Relaxed surfaces of CoN (F-43m)

Miller indices refer to the conventional cell with roughly a = 4.2 Å. A slab's termination, or an adsorbate's site, needn't be the most stable one. Unless it was free, the lattice is the bulk crystal's, which may come from another functional.

A (111) slab with H added as an adsorbate (Co24HN24, net moment 0.4 μB), relaxed in r2SCAN with the first 24 atoms held:
49
Lattice="2.9771 5.2571 0 -5.9542 5.2571 0 0 0 21.9946" pbc="T T F"
Co 0 0.021 5.863
Co -1.489 2.649 5.863
Co 1.489 2.649 5.863
Co -2.977 5.278 5.863
Co 0 5.278 5.863
Co -1.489 7.906 5.863
N -2.977 3.537 6.325
N 0 3.537 6.325
N -4.466 6.166 6.325
N -1.489 6.166 6.325
N 1.489 6.166 6.325
N -2.977 8.794 6.325
Co -2.977 3.571 8.214
Co 0 3.571 8.214
Co -4.466 6.2 8.214
Co -1.489 6.2 8.214
Co 1.489 6.2 8.214
Co -2.977 8.828 8.214
N 0 1.835 8.827
N -4.466 4.464 8.827
N -1.489 4.464 8.827
N 1.489 4.464 8.827
N -2.977 7.093 8.827
N 0 7.093 8.827
Co 0.004 1.876 10.674
Co -4.476 4.506 10.676
Co -1.491 4.491 10.673
Co 1.489 4.489 10.684
Co -2.987 7.12 10.681
Co -0.003 7.121 10.699
N -0.005 0.144 11.319
N -1.488 2.774 11.296
N 1.487 2.769 11.312
N -2.982 5.387 11.313
N -0.007 5.38 11.294
N -1.5 8.033 11.296
Co -1.623 2.734 13.125
Co 0.003 5.546 13.114
Co -4.386 8.021 13.149
Co -1.454 8.026 13.132
Co 0.006 0.147 13.162
Co -3.005 5.456 13.151
N -3.004 3.73 13.642
N -2.925 8.93 13.637
N -0.046 3.71 13.685
N -4.484 6.326 13.675
N -1.5 6.307 13.658
N 1.503 6.311 13.68
H -0.078 3.734 14.709

A (111) slab with S added as an adsorbate (Co24N24S, net moment 2.4 μB), relaxed in r2SCAN with the first 24 atoms held:
49
Lattice="2.9771 5.2571 0 -5.9542 5.2571 0 0 0 21.9946" pbc="T T F"
N -2.977 3.698 5.886
N 0 3.698 5.886
N -4.466 6.327 5.886
N -1.489 6.327 5.886
N 1.489 6.327 5.886
N -2.977 8.956 5.886
Co 0 0.174 6.376
Co -1.489 2.802 6.376
Co 1.489 2.802 6.376
Co -2.977 5.431 6.376
Co 0 5.431 6.376
Co -1.489 8.059 6.376
N 0 0.149 8.214
N -1.489 2.778 8.214
N 1.489 2.778 8.214
N -2.977 5.407 8.214
N 0 5.407 8.214
N -1.489 8.035 8.214
Co 0 1.885 8.827
Co -4.466 4.514 8.827
Co -1.489 4.514 8.827
Co 1.489 4.514 8.827
Co -2.977 7.142 8.827
Co 0 7.142 8.827
N -0.046 1.879 10.683
N -4.424 4.46 10.679
N -1.477 4.542 10.687
N 1.458 4.514 10.683
N -2.918 7.085 10.669
N -0.014 7.078 10.686
Co -4.464 6.244 11.204
Co -2.973 8.852 11.23
Co -2.926 3.573 11.281
Co -0.031 3.646 11.377
Co -1.472 6.242 11.428
Co 1.468 6.244 11.37
N -2.886 3.537 13.113
N -4.455 6.266 13.06
N -3.05 8.795 13.088
N 1.64 6.101 13.229
N -0.026 3.693 13.267
N -1.625 6.272 13.3
Co -1.434 2.617 13.531
Co 1.42 2.704 13.638
Co -0.009 5.483 13.574
Co -3.111 5.273 13.747
Co -1.499 8.061 13.701
Co -5.788 5.242 13.772
S -4.432 4.379 15.368
